Relaxed structures from a DFT study of an adlayer of EtCp on Ir(111)

They can include metastable forms and reference structures, such as a clean host or a free molecule. Learned potentials proposed many of the starting structures, and made any amorphous part.

A slab (C35H45Ir150), relaxed in rev-vdW-DF2 with the first 100 atoms held:
230
Lattice="13.643 0 0 -6.8215 11.8152 0 0 0 32.5" pbc="T T F"
Ir 1.364 0.788 6
Ir 4.093 0.788 6
Ir 6.821 0.788 6
Ir 9.55 0.788 6
Ir 12.279 0.788 6
Ir 0 3.151 6
Ir 2.729 3.151 6
Ir 5.457 3.151 6
Ir 8.186 3.151 6
Ir 10.914 3.151 6
Ir -1.364 5.514 6
Ir 1.364 5.514 6
Ir 4.093 5.514 6
Ir 6.822 5.514 6
Ir 9.55 5.514 6
Ir -2.729 7.877 6
Ir 0 7.877 6
Ir 2.729 7.877 6
Ir 5.457 7.877 6
Ir 8.186 7.877 6
Ir -4.093 10.24 6
Ir -1.364 10.24 6
Ir 1.364 10.24 6
Ir 4.093 10.24 6
Ir 6.822 10.24 6
Ir 0 0 8.228
Ir 2.729 0 8.228
Ir 5.457 0 8.228
Ir 8.186 0 8.228
Ir 10.914 0 8.228
Ir -1.364 2.363 8.228
Ir 1.364 2.363 8.228
Ir 4.093 2.363 8.228
Ir 6.822 2.363 8.228
Ir 9.55 2.363 8.228
Ir -2.729 4.726 8.228
Ir 0 4.726 8.228
Ir 2.729 4.726 8.228
Ir 5.457 4.726 8.228
Ir 8.186 4.726 8.228
Ir -4.093 7.089 8.228
Ir -1.364 7.089 8.228
Ir 1.364 7.089 8.228
Ir 4.093 7.089 8.228
Ir 6.821 7.089 8.228
Ir -5.457 9.452 8.228
Ir -2.729 9.452 8.228
Ir 0 9.452 8.228
Ir 2.729 9.452 8.228
Ir 5.457 9.452 8.228
Ir 0 1.575 10.456
Ir 2.729 1.575 10.456
Ir 5.457 1.575 10.456
Ir 8.186 1.575 10.456
Ir 10.914 1.575 10.456
Ir -1.364 3.938 10.456
Ir 1.364 3.938 10.456
Ir 4.093 3.938 10.456
Ir 6.822 3.938 10.456
Ir 9.55 3.938 10.456
Ir -2.729 6.301 10.456
Ir 0 6.301 10.456
Ir 2.729 6.301 10.456
Ir 5.457 6.301 10.456
Ir 8.186 6.301 10.456
Ir -4.093 8.665 10.456
Ir -1.364 8.665 10.456
Ir 1.364 8.665 10.456
Ir 4.093 8.665 10.456
Ir 6.821 8.665 10.456
Ir -5.457 11.027 10.456
Ir -2.729 11.027 10.456
Ir 0 11.027 10.456
Ir 2.729 11.027 10.456
Ir 5.457 11.027 10.456
Ir 1.364 0.788 12.684
Ir 4.093 0.788 12.684
Ir 6.821 0.788 12.684
Ir 9.55 0.788 12.684
Ir 12.279 0.788 12.684
Ir 0 3.151 12.684
Ir 2.729 3.151 12.684
Ir 5.457 3.151 12.684
Ir 8.186 3.151 12.684
Ir 10.914 3.151 12.684
Ir -1.364 5.514 12.684
Ir 1.364 5.514 12.684
Ir 4.093 5.514 12.684
Ir 6.822 5.514 12.684
Ir 9.55 5.514 12.684
Ir -2.729 7.877 12.684
Ir 0 7.877 12.684
Ir 2.729 7.877 12.684
Ir 5.457 7.877 12.684
Ir 8.186 7.877 12.684
Ir -4.093 10.24 12.684
Ir -1.364 10.24 12.684
Ir 1.364 10.24 12.684
Ir 4.093 10.24 12.684
Ir 6.822 10.24 12.684
Ir 1.363 2.376 14.893
Ir 4.11 2.373 14.938
Ir 6.806 2.359 14.917
Ir 9.557 2.359 14.888
Ir 12.269 2.374 14.918
Ir -2.704 4.721 14.907
Ir -0.004 4.734 14.907
Ir 2.734 4.714 14.911
Ir 5.453 4.722 14.908
Ir 8.179 4.714 14.894
Ir -4.084 7.093 14.906
Ir -1.348 7.105 14.933
Ir 1.349 7.084 14.909
Ir 4.1 7.075 14.904
Ir 6.806 7.083 14.885
Ir -5.443 9.444 14.895
Ir -0.012 9.452 14.898
Ir 2.723 9.47 14.899
Ir 5.452 9.471 14.886
Ir -4.085 11.814 14.899
Ir -1.375 11.811 14.91
Ir 1.377 11.814 14.908
Ir 4.09 11.814 14.904
Ir 6.801 11.808 14.906
Ir -2.738 9.448 14.954
Ir 0.019 1.556 17.031
Ir 2.689 1.592 17.041
Ir 8.196 1.61 17.036
Ir -2.744 6.313 17.041
Ir 2.731 6.331 17.025
Ir 8.198 6.275 17.021
Ir 4.093 8.655 17.026
Ir 6.809 8.676 17.02
Ir 10.907 1.583 17.139
Ir 1.362 3.916 17.113
Ir 9.547 3.937 17.05
Ir 1.365 8.65 17.053
Ir -5.483 11.03 17.053
Ir 0.044 11.02 17.056
Ir 5.497 1.509 17.182
Ir 6.852 3.917 17.172
Ir 5.476 6.335 17.244
Ir -4.144 8.604 17.241
Ir -1.351 8.744 17.211
Ir -2.859 11.042 17.221
Ir -1.395 3.942 17.288
Ir 4.093 3.929 17.297
Ir 0 6.343 17.287
Ir 2.716 11.013 17.284
Ir 5.477 11.008 17.291
H 8.652 7.036 19.095
C -0.373 11.092 19.089
C 5.609 0.538 19.166
C 10.945 0.993 19.185
C 0.886 4.151 19.163
C 6.37 4.279 19.223
C 6.191 5.773 19.236
C -1.266 9.874 19.171
C 4.218 0.054 19.325
C 9.739 0.116 19.262
C 12.109 0.053 19.275
C -0.504 3.627 19.253
C 4.96 3.758 19.286
C 4.028 4.847 19.311
C 0.742 5.637 19.259
C -0.65 5.979 19.323
C 4.797 6.113 19.287
C -4.598 8.06 19.34
C -2.619 10.446 19.294
C 3.301 10.541 19.343
C 4.796 10.518 19.314
C -1.449 4.71 19.355
H 7.113 9.238 19.46
H 2.942 1.794 19.588
H 13.069 0.355 19.703
H 8.806 0.517 19.66
H -0.693 2.639 19.676
H 1.529 6.281 19.655
H 6.956 6.424 19.66
H 4.412 7.03 19.733
H -3.466 9.91 19.691
H 0.519 11.075 19.718
H 4.743 2.807 19.762
H 1.618 3.649 19.808
H 3.06 4.792 19.797
H -1.002 6.893 19.799
H 1.54 9.375 19.828
H 5.324 9.684 19.778
H 2.173 0.232 19.894
H 5.972 1.302 19.866
H 10.952 1.859 19.856
H 10.423 3.658 19.917
H 10.221 5.396 19.864
H 3.055 8.501 19.919
H -0.968 9.079 19.871
C 3.112 0.795 20.034
H 8.336 4.226 20.045
C 8.002 8.888 19.985
H 7.534 2.663 20.059
C 2.59 9.475 20.146
C 7.369 3.74 20.236
C 10.925 4.604 20.162
H -2.702 7.283 20.331
C -3.612 7.858 20.431
C 8.323 9.139 21.291
C 3.416 0.923 21.535
C -4.056 8.468 21.568
H 4.337 1.498 21.719
C 6.941 3.987 21.689
C -2.442 4.682 21.669
C 2.669 9.759 21.653
H 6.816 10.576 21.77
H 5.976 3.506 21.916
H 6.833 5.065 21.893
H -1.94 5.623 21.939
H 2.153 10.698 21.904
H -1.798 3.851 21.995
H 3.714 9.851 21.987
H -3.278 11.742 21.987
H 2.59 1.433 22.054
H 10.259 4.634 22.236
H 2.199 8.948 22.229
C 7.496 9.883 22.295
H 7.688 3.587 22.391
H -3.55 8.468 22.536
H 5.986 8.334 22.566
H -5.495 10.504 22.935
C 6.674 8.935 23.181
H 7.329 8.236 23.723
H 6.08 9.491 23.922

A slab (C35H45Ir150), relaxed in rev-vdW-DF2 with the first 100 atoms held:
230
Lattice="13.643 0 0 -6.8215 11.8152 0 0 0 32.5" pbc="T T F"
Ir 1.364 0.788 6
Ir 4.093 0.788 6
Ir 6.821 0.788 6
Ir 9.55 0.788 6
Ir 12.279 0.788 6
Ir 0 3.151 6
Ir 2.729 3.151 6
Ir 5.457 3.151 6
Ir 8.186 3.151 6
Ir 10.914 3.151 6
Ir -1.364 5.514 6
Ir 1.364 5.514 6
Ir 4.093 5.514 6
Ir 6.822 5.514 6
Ir 9.55 5.514 6
Ir -2.729 7.877 6
Ir 0 7.877 6
Ir 2.729 7.877 6
Ir 5.457 7.877 6
Ir 8.186 7.877 6
Ir -4.093 10.24 6
Ir -1.364 10.24 6
Ir 1.364 10.24 6
Ir 4.093 10.24 6
Ir 6.822 10.24 6
Ir 0 0 8.228
Ir 2.729 0 8.228
Ir 5.457 0 8.228
Ir 8.186 0 8.228
Ir 10.914 0 8.228
Ir -1.364 2.363 8.228
Ir 1.364 2.363 8.228
Ir 4.093 2.363 8.228
Ir 6.822 2.363 8.228
Ir 9.55 2.363 8.228
Ir -2.729 4.726 8.228
Ir 0 4.726 8.228
Ir 2.729 4.726 8.228
Ir 5.457 4.726 8.228
Ir 8.186 4.726 8.228
Ir -4.093 7.089 8.228
Ir -1.364 7.089 8.228
Ir 1.364 7.089 8.228
Ir 4.093 7.089 8.228
Ir 6.821 7.089 8.228
Ir -5.457 9.452 8.228
Ir -2.729 9.452 8.228
Ir 0 9.452 8.228
Ir 2.729 9.452 8.228
Ir 5.457 9.452 8.228
Ir 0 1.575 10.456
Ir 2.729 1.575 10.456
Ir 5.457 1.575 10.456
Ir 8.186 1.575 10.456
Ir 10.914 1.575 10.456
Ir -1.364 3.938 10.456
Ir 1.364 3.938 10.456
Ir 4.093 3.938 10.456
Ir 6.822 3.938 10.456
Ir 9.55 3.938 10.456
Ir -2.729 6.301 10.456
Ir 0 6.301 10.456
Ir 2.729 6.301 10.456
Ir 5.457 6.301 10.456
Ir 8.186 6.301 10.456
Ir -4.093 8.665 10.456
Ir -1.364 8.665 10.456
Ir 1.364 8.665 10.456
Ir 4.093 8.665 10.456
Ir 6.821 8.665 10.456
Ir -5.457 11.027 10.456
Ir -2.729 11.027 10.456
Ir 0 11.027 10.456
Ir 2.729 11.027 10.456
Ir 5.457 11.027 10.456
Ir 1.364 0.788 12.684
Ir 4.093 0.788 12.684
Ir 6.821 0.788 12.684
Ir 9.55 0.788 12.684
Ir 12.279 0.788 12.684
Ir 0 3.151 12.684
Ir 2.729 3.151 12.684
Ir 5.457 3.151 12.684
Ir 8.186 3.151 12.684
Ir 10.914 3.151 12.684
Ir -1.364 5.514 12.684
Ir 1.364 5.514 12.684
Ir 4.093 5.514 12.684
Ir 6.822 5.514 12.684
Ir 9.55 5.514 12.684
Ir -2.729 7.877 12.684
Ir 0 7.877 12.684
Ir 2.729 7.877 12.684
Ir 5.457 7.877 12.684
Ir 8.186 7.877 12.684
Ir -4.093 10.24 12.684
Ir -1.364 10.24 12.684
Ir 1.364 10.24 12.684
Ir 4.093 10.24 12.684
Ir 6.822 10.24 12.684
Ir 5.463 0.006 14.913
Ir 1.354 2.37 14.889
Ir 4.088 2.377 14.892
Ir 6.827 2.377 14.896
Ir 9.55 2.36 14.891
Ir 12.267 2.371 14.923
Ir -2.72 4.711 14.888
Ir -0.005 4.725 14.903
Ir 2.73 4.715 14.911
Ir 5.455 4.734 14.907
Ir 8.174 4.742 14.91
Ir -1.346 7.074 14.886
Ir 1.356 7.08 14.911
Ir 4.108 7.084 14.912
Ir 9.542 7.091 14.902
Ir 8.185 9.435 14.928
Ir -2.724 9.463 14.899
Ir 0.008 9.464 14.885
Ir 2.741 9.469 14.906
Ir 5.464 9.46 14.923
Ir -4.09 11.809 14.903
Ir 1.367 11.793 14.939
Ir 4.094 11.811 14.908
Ir 6.812 11.796 14.909
Ir 6.808 7.088 14.958
Ir 0.028 1.553 17.031
Ir 5.462 1.58 17.033
Ir 8.162 1.591 17.046
Ir 9.531 3.935 17.047
Ir -2.722 6.288 17.009
Ir 2.726 6.339 17.029
Ir -1.336 8.646 17.017
Ir 4.103 8.643 17.048
Ir 2.706 1.563 17.055
Ir 10.886 1.597 17.116
Ir 1.338 3.901 17.121
Ir 6.848 3.924 17.14
Ir -4.019 8.675 17.127
Ir 1.36 8.665 17.057
Ir -5.449 11.038 17.077
Ir -2.725 11.055 17.136
Ir 4.054 3.897 17.225
Ir 8.237 6.354 17.166
Ir 6.855 8.693 17.206
Ir -0.021 11.031 17.181
Ir -1.415 3.937 17.293
Ir 0.015 6.325 17.287
Ir 5.443 6.29 17.296
Ir 2.697 11.008 17.282
Ir 5.475 11.024 17.27
C 8.389 7.263 19.08
C 9.718 0.148 19.246
C 12.082 0.138 19.24
C 10.9 1.049 19.162
C 4.938 3.507 19.198
C 0.807 4.148 19.166
C 6.303 4.114 19.19
C -4.015 8.104 19.239
C -2.18 11.002 19.233
C -0.596 3.664 19.26
C 3.935 4.534 19.274
C 0.708 5.64 19.262
C 6.023 5.577 19.27
C 4.619 5.843 19.309
C -0.677 6.024 19.321
C 7.285 8.293 19.343
H -2.818 10.115 19.314
C 3.31 10.585 19.342
C 4.801 10.592 19.288
H 2.742 1.447 19.397
C -1.506 4.776 19.356
H -3.078 7.567 19.431
H -0.37 9.707 19.377
C -0.72 10.749 19.375
H 8.766 0.53 19.609
H 13.042 0.474 19.635
H 4.791 2.489 19.554
H -0.809 2.693 19.711
H 1.519 6.253 19.662
H 6.31 7.928 19.686
H 5.358 9.769 19.722
H 10.888 1.924 19.822
H 1.5 3.621 19.83
H 2.975 4.401 19.752
H 6.72 6.199 19.803
H 8.409 6.412 19.795
H 4.178 6.714 19.798
H -1.028 6.944 19.794
H 2.994 8.529 19.837
H 8.303 3.973 19.944
H 10.195 5.532 19.88
H 7.388 2.471 20.032
H 10.344 3.785 19.959
H 1.546 9.516 19.96
H 2.202 0.025 20.23
C 4.306 0.244 20.164
C 7.312 3.561 20.184
C 10.876 4.723 20.177
C 2.626 9.518 20.163
C 2.953 0.831 20.32
C -4.387 9.09 20.263
C 7.904 9.228 20.323
C -0.281 11.618 20.42
C 5.47 0.586 20.871
H -3.682 9.558 20.948
H 0.708 11.618 20.872
H 6.861 10.98 21.04
C 7.177 9.986 21.398
C 2.726 1.677 21.57
H 1.683 2.024 21.62
H 3.374 2.568 21.581
C 6.957 3.879 21.643
H 6.239 9.452 21.632
H 5.532 1.329 21.666
C -2.467 4.822 21.68
C 2.883 9.705 21.666
H 7.017 4.961 21.843
H 5.934 3.556 21.892
H -1.962 5.769 21.925
H 3.958 9.656 21.898
H -1.816 3.998 22.011
H 2.515 10.682 22.015
H 2.375 8.923 22.249
H 7.649 3.374 22.336
H 10.244 4.779 22.263
H 2.932 1.105 22.488
H -4.747 10.742 22.527
C -5.664 10.159 22.691
H 8.272 9.184 23.105
H 7.38 10.691 23.445

A slab (C35H45Ir150), relaxed in rev-vdW-DF2 with the first 100 atoms held:
230
Lattice="13.643 0 0 -6.8215 11.8152 0 0 0 32.5" pbc="T T F"
Ir 1.364 0.788 6
Ir 4.093 0.788 6
Ir 6.821 0.788 6
Ir 9.55 0.788 6
Ir 12.279 0.788 6
Ir 0 3.151 6
Ir 2.729 3.151 6
Ir 5.457 3.151 6
Ir 8.186 3.151 6
Ir 10.914 3.151 6
Ir -1.364 5.514 6
Ir 1.364 5.514 6
Ir 4.093 5.514 6
Ir 6.822 5.514 6
Ir 9.55 5.514 6
Ir -2.729 7.877 6
Ir 0 7.877 6
Ir 2.729 7.877 6
Ir 5.457 7.877 6
Ir 8.186 7.877 6
Ir -4.093 10.24 6
Ir -1.364 10.24 6
Ir 1.364 10.24 6
Ir 4.093 10.24 6
Ir 6.822 10.24 6
Ir 0 0 8.228
Ir 2.729 0 8.228
Ir 5.457 0 8.228
Ir 8.186 0 8.228
Ir 10.914 0 8.228
Ir -1.364 2.363 8.228
Ir 1.364 2.363 8.228
Ir 4.093 2.363 8.228
Ir 6.822 2.363 8.228
Ir 9.55 2.363 8.228
Ir -2.729 4.726 8.228
Ir 0 4.726 8.228
Ir 2.729 4.726 8.228
Ir 5.457 4.726 8.228
Ir 8.186 4.726 8.228
Ir -4.093 7.089 8.228
Ir -1.364 7.089 8.228
Ir 1.364 7.089 8.228
Ir 4.093 7.089 8.228
Ir 6.821 7.089 8.228
Ir -5.457 9.452 8.228
Ir -2.729 9.452 8.228
Ir 0 9.452 8.228
Ir 2.729 9.452 8.228
Ir 5.457 9.452 8.228
Ir 0 1.575 10.456
Ir 2.729 1.575 10.456
Ir 5.457 1.575 10.456
Ir 8.186 1.575 10.456
Ir 10.914 1.575 10.456
Ir -1.364 3.938 10.456
Ir 1.364 3.938 10.456
Ir 4.093 3.938 10.456
Ir 6.822 3.938 10.456
Ir 9.55 3.938 10.456
Ir -2.729 6.301 10.456
Ir 0 6.301 10.456
Ir 2.729 6.301 10.456
Ir 5.457 6.301 10.456
Ir 8.186 6.301 10.456
Ir -4.093 8.665 10.456
Ir -1.364 8.665 10.456
Ir 1.364 8.665 10.456
Ir 4.093 8.665 10.456
Ir 6.821 8.665 10.456
Ir -5.457 11.027 10.456
Ir -2.729 11.027 10.456
Ir 0 11.027 10.456
Ir 2.729 11.027 10.456
Ir 5.457 11.027 10.456
Ir 1.364 0.788 12.684
Ir 4.093 0.788 12.684
Ir 6.821 0.788 12.684
Ir 9.55 0.788 12.684
Ir 12.279 0.788 12.684
Ir 0 3.151 12.684
Ir 2.729 3.151 12.684
Ir 5.457 3.151 12.684
Ir 8.186 3.151 12.684
Ir 10.914 3.151 12.684
Ir -1.364 5.514 12.684
Ir 1.364 5.514 12.684
Ir 4.093 5.514 12.684
Ir 6.822 5.514 12.684
Ir 9.55 5.514 12.684
Ir -2.729 7.877 12.684
Ir 0 7.877 12.684
Ir 2.729 7.877 12.684
Ir 5.457 7.877 12.684
Ir 8.186 7.877 12.684
Ir -4.093 10.24 12.684
Ir -1.364 10.24 12.684
Ir 1.364 10.24 12.684
Ir 4.093 10.24 12.684
Ir 6.822 10.24 12.684
Ir 5.461 0.001 14.911
Ir 10.918 0 14.902
Ir 1.364 2.37 14.887
Ir 4.103 2.377 14.927
Ir 6.814 2.371 14.921
Ir 9.544 2.363 14.889
Ir 12.266 2.375 14.915
Ir -0.007 4.728 14.897
Ir 2.723 4.719 14.9
Ir 5.453 4.726 14.915
Ir 8.164 4.733 14.918
Ir 10.918 4.713 14.887
Ir -1.347 7.087 14.896
Ir 1.355 7.082 14.912
Ir 4.107 7.084 14.904
Ir 6.812 7.086 14.942
Ir 9.541 7.09 14.905
Ir 8.186 9.437 14.92
Ir -2.725 9.462 14.899
Ir 0.007 9.464 14.878
Ir 2.739 9.478 14.905
Ir 5.467 9.461 14.913
Ir -4.076 11.801 14.908
Ir 1.367 11.795 14.936
Ir 6.818 11.8 14.898
Ir 0.031 1.561 17.02
Ir 2.691 1.573 17.038
Ir 8.198 1.606 17.039
Ir -2.727 6.293 17.01
Ir 2.719 6.334 17.022
Ir -1.343 8.65 17.019
Ir 4.099 8.654 17.035
Ir 5.473 1.552 17.143
Ir 10.917 1.605 17.112
Ir 1.331 3.911 17.119
Ir 9.525 3.937 17.051
Ir -4.05 8.666 17.13
Ir 1.387 8.662 17.05
Ir -5.452 11.037 17.063
Ir 4.042 3.909 17.236
Ir 6.816 3.905 17.194
Ir 5.461 6.301 17.243
Ir 8.232 6.345 17.16
Ir 6.846 8.685 17.192
Ir 0.03 11.001 17.222
Ir 5.497 11.02 17.242
Ir -1.412 3.944 17.284
Ir 0.006 6.337 17.284
Ir -2.77 11.033 17.261
Ir 2.738 11.026 17.306
C 8.339 7.24 19.076
C 12.232 0.121 19.216
C 5.515 0.849 19.178
C 11.089 1.08 19.154
C 6.12 4.116 19.234
C 0.808 4.198 19.167
C 3.82 4.853 19.238
C 6.009 5.597 19.243
C -2.118 10.442 19.237
C -0.655 10.369 19.223
C -0.167 11.712 19.23
C 4.279 0.003 19.286
C 9.88 0.239 19.258
C -0.577 3.671 19.254
C 4.667 3.697 19.262
C -1.532 4.748 19.342
C 0.655 5.691 19.261
C -0.743 6.022 19.31
C 4.657 6.057 19.251
C -4.103 8.121 19.253
C 7.201 8.238 19.327
C 4.881 10.599 19.267
C 3.394 10.656 19.355
H -3.155 7.602 19.45
H 13.215 0.405 19.6
H 2.705 1.444 19.593
H 6.229 7.849 19.637
H -0.139 9.504 19.637
H -2.671 9.614 19.631
H 7.562 0.17 19.747
H 9.005 0.706 19.692
H -0.746 2.689 19.692
H 4.302 2.792 19.73
H 2.831 4.858 19.667
H 6.788 6.13 19.75
H 1.427 6.34 19.68
H 4.319 6.987 19.712
H 5.405 9.742 19.669
H 11.11 1.957 19.808
H 1.521 3.695 19.834
H 8.391 6.401 19.805
H -1.131 6.931 19.777
H 5.606 1.664 19.893
H 10.27 3.769 19.86
H 10.189 5.52 19.886
H -4.578 11.593 19.912
C 3.068 0.496 20.042
H 3.109 8.653 20.037
H 1.635 9.6 20.001
H 7.368 2.535 20.068
H 8.055 4.143 20.12
C 10.836 4.67 20.145
C 2.7 9.657 20.248
C 7.114 3.588 20.266
C -4.528 9.059 20.31
C 7.764 9.147 20.36
H -3.862 9.529 21.033
H 6.726 10.845 21.22
C 3.37 0.705 21.532
C 6.996 9.805 21.475
H 6.034 9.276 21.596
H 4.138 1.477 21.69
C 6.631 3.763 21.712
C -2.527 4.671 21.654
C 2.871 10.006 21.733
H 5.708 3.195 21.905
H -1.919 3.801 21.947
H 6.42 4.822 21.934
H -1.981 5.579 21.957
H 3.933 10.085 22.009
H 2.394 10.97 21.966
H -3.081 11.592 21.996
H 2.464 1.02 22.073
H 10.175 4.639 22.223
H 7.393 3.415 22.427
H 2.411 9.237 22.372
C 7.725 9.802 22.822
H -4.994 10.395 22.789
H 7.992 8.777 23.121
H 7.084 10.235 23.605

A slab (C49H63Ir150), relaxed in rev-vdW-DF2 with the first 100 atoms held:
262
Lattice="13.643 0 0 -6.8215 11.8152 0 0 0 32.5" pbc="T T F"
Ir 1.364 0.788 6
Ir 4.093 0.788 6
Ir 6.821 0.788 6
Ir 9.55 0.788 6
Ir 12.279 0.788 6
Ir 0 3.151 6
Ir 2.729 3.151 6
Ir 5.457 3.151 6
Ir 8.186 3.151 6
Ir 10.914 3.151 6
Ir -1.364 5.514 6
Ir 1.364 5.514 6
Ir 4.093 5.514 6
Ir 6.822 5.514 6
Ir 9.55 5.514 6
Ir -2.729 7.877 6
Ir 0 7.877 6
Ir 2.729 7.877 6
Ir 5.457 7.877 6
Ir 8.186 7.877 6
Ir -4.093 10.24 6
Ir -1.364 10.24 6
Ir 1.364 10.24 6
Ir 4.093 10.24 6
Ir 6.822 10.24 6
Ir 0 0 8.228
Ir 2.729 0 8.228
Ir 5.457 0 8.228
Ir 8.186 0 8.228
Ir 10.914 0 8.228
Ir -1.364 2.363 8.228
Ir 1.364 2.363 8.228
Ir 4.093 2.363 8.228
Ir 6.822 2.363 8.228
Ir 9.55 2.363 8.228
Ir -2.729 4.726 8.228
Ir 0 4.726 8.228
Ir 2.729 4.726 8.228
Ir 5.457 4.726 8.228
Ir 8.186 4.726 8.228
Ir -4.093 7.089 8.228
Ir -1.364 7.089 8.228
Ir 1.364 7.089 8.228
Ir 4.093 7.089 8.228
Ir 6.821 7.089 8.228
Ir -5.457 9.452 8.228
Ir -2.729 9.452 8.228
Ir 0 9.452 8.228
Ir 2.729 9.452 8.228
Ir 5.457 9.452 8.228
Ir 0 1.575 10.456
Ir 2.729 1.575 10.456
Ir 5.457 1.575 10.456
Ir 8.186 1.575 10.456
Ir 10.914 1.575 10.456
Ir -1.364 3.938 10.456
Ir 1.364 3.938 10.456
Ir 4.093 3.938 10.456
Ir 6.822 3.938 10.456
Ir 9.55 3.938 10.456
Ir -2.729 6.301 10.456
Ir 0 6.301 10.456
Ir 2.729 6.301 10.456
Ir 5.457 6.301 10.456
Ir 8.186 6.301 10.456
Ir -4.093 8.665 10.456
Ir -1.364 8.665 10.456
Ir 1.364 8.665 10.456
Ir 4.093 8.665 10.456
Ir 6.821 8.665 10.456
Ir -5.457 11.027 10.456
Ir -2.729 11.027 10.456
Ir 0 11.027 10.456
Ir 2.729 11.027 10.456
Ir 5.457 11.027 10.456
Ir 1.364 0.788 12.684
Ir 4.093 0.788 12.684
Ir 6.821 0.788 12.684
Ir 9.55 0.788 12.684
Ir 12.279 0.788 12.684
Ir 0 3.151 12.684
Ir 2.729 3.151 12.684
Ir 5.457 3.151 12.684
Ir 8.186 3.151 12.684
Ir 10.914 3.151 12.684
Ir -1.364 5.514 12.684
Ir 1.364 5.514 12.684
Ir 4.093 5.514 12.684
Ir 6.822 5.514 12.684
Ir 9.55 5.514 12.684
Ir -2.729 7.877 12.684
Ir 0 7.877 12.684
Ir 2.729 7.877 12.684
Ir 5.457 7.877 12.684
Ir 8.186 7.877 12.684
Ir -4.093 10.24 12.684
Ir -1.364 10.24 12.684
Ir 1.364 10.24 12.684
Ir 4.093 10.24 12.684
Ir 6.822 10.24 12.684
Ir 5.456 0.004 14.891
Ir -1.377 2.382 14.901
Ir 1.374 2.356 14.899
Ir 4.106 2.356 14.899
Ir 6.826 2.375 14.894
Ir 9.57 2.38 14.882
Ir -2.731 4.732 14.91
Ir -0.013 4.706 14.939
Ir 2.705 4.725 14.929
Ir 5.46 4.731 14.888
Ir 8.169 4.731 14.934
Ir -1.36 7.097 14.913
Ir 1.388 7.084 14.943
Ir 4.08 7.084 14.923
Ir 6.831 7.105 14.905
Ir 9.538 7.102 14.944
Ir -2.724 9.438 14.919
Ir 0.002 9.432 14.906
Ir 2.75 9.448 14.889
Ir -5.448 9.467 14.925
Ir 5.458 9.455 14.898
Ir -4.103 11.802 14.899
Ir 1.37 11.808 14.877
Ir 4.075 11.807 14.941
Ir 6.825 11.803 14.892
Ir -0.014 1.548 17.022
Ir 8.191 1.557 16.999
Ir 4.117 3.955 17.023
Ir 5.442 6.298 17.035
Ir -2.705 11.002 17.037
Ir -0.013 11.046 17.027
Ir 2.838 1.565 17.128
Ir 10.913 1.573 17.119
Ir 9.514 3.967 17.087
Ir -2.716 6.341 17.069
Ir 0.029 6.292 17.073
Ir 1.386 8.645 17.092
Ir 4.165 8.664 17.138
Ir 6.864 8.704 17.125
Ir 5.472 11.011 17.054
Ir 5.498 1.572 17.172
Ir 1.33 3.883 17.193
Ir 6.775 3.952 17.181
Ir 8.164 6.308 17.173
Ir -4.062 8.657 17.202
Ir -1.327 8.696 17.201
Ir -5.481 11.082 17.22
Ir 2.697 11.075 17.227
Ir -1.383 4.008 17.302
Ir 2.74 6.263 17.309
C 2.381 9.677 18.859
C 0.49 1.487 19.022
H 1.45 8.988 18.986
C 1.332 2.74 19.117
C 7.532 8.341 19.059
C 1.335 0.251 19.205
C 2.711 0.798 19.17
H 6.865 1.077 19.237
C 11.153 2.011 19.192
C 2.702 2.228 19.172
C 9.813 2.534 19.213
C 9.839 3.985 19.192
H 3.391 4.733 19.234
C 7.584 6.84 19.239
C 3.698 9.108 19.194
C -1.603 3.202 19.28
C 6.665 3.323 19.307
C -2.387 4.383 19.331
H 6.619 6.339 19.35
C 6.165 1.915 19.364
H 7.743 3.452 19.372
H -2.188 8.271 19.405
C -4.658 8.708 19.354
C -1.246 8.843 19.36
H 3.567 0.218 19.497
H 8.941 1.93 19.461
H 3.535 2.833 19.514
C 3.005 5.751 19.457
C 2.28 10.972 19.497
H 3.69 8.077 19.572
H -4.405 9.747 19.551
H 11.391 1.065 19.677
H -0.387 1.423 19.655
H 9.077 4.589 19.676
H 6.812 8.833 19.745
H 1.323 11.453 19.7
H 0.267 7.207 19.76
H -0.687 3.198 19.853
H 1.078 3.48 19.885
H -2.184 10.816 19.929
H 0.863 5.245 19.976
H -0.907 5.753 19.966
H -2.541 6.385 20.071
H 5.004 6.66 20.068
C -0.154 8.156 20.064
C -1.381 10.11 20.109
C -1.934 5.49 20.229
C 4.276 10.039 20.17
C 1.802 5.667 20.314
C 8.523 6.671 20.349
C 5.99 4.005 20.383
C 3.982 6.423 20.35
C 3.397 11.062 20.437
H 6.611 11.269 20.439
C 5.299 1.855 20.49
C -4.311 7.766 20.456
C -5.941 11.393 20.507
H 6.156 5.036 20.677
H 5.183 9.818 20.731
H -5.53 10.396 20.667
H 4.826 0.952 20.863
C 5.183 3.119 21.1
H 8.505 5.849 21.069
C 0.269 8.908 21.122
C -0.517 10.125 21.18
H 9.751 1.123 21.386
H -2.389 8.097 21.441
C 2.053 6.205 21.541
C 3.423 6.688 21.572
C 10.149 0.13 21.653
C 1.239 0.444 21.725
H 0.824 1.462 21.653
C -1.984 5.04 21.698
C -3.463 8.029 21.675
H 2.331 0.547 21.827
H 1.076 8.642 21.804
H 12.199 0.839 21.861
H -1.357 4.148 21.856
H -3.657 10.198 21.868
H 7.035 0.159 22.018
H 3.304 3.602 21.993
H 10.633 4.787 22.012
C 4.357 3.458 22.304
H -3.581 7.16 22.341
C -0.436 11.123 22.302
H 2.558 11.503 22.315
C 11.443 0.293 22.442
H -1.61 5.838 22.356
H 1.337 6.271 22.362
C -3.855 9.29 22.452
H -1.432 11.562 22.467
H 5.161 7.428 22.569
H 3.771 8.508 22.613
H 4.683 4.439 22.68
C 4.064 7.442 22.7
H -4.921 9.28 22.727
H 5.053 11.134 22.721
H -5.96 11.804 22.653
H 4.01 1.452 23.115
H 11.263 0.857 23.369
C 4.42 2.423 23.43
H -3.262 9.359 23.378
H 1.092 10.163 23.549
C 0.059 10.533 23.625
H 5.457 2.258 23.76
H -0.572 9.688 23.941
C 3.691 6.949 24.102
H 3.833 2.758 24.297
H 3.978 5.897 24.25
H 2.608 7.024 24.276
H 0.036 11.293 24.421
H 4.194 7.549 24.875
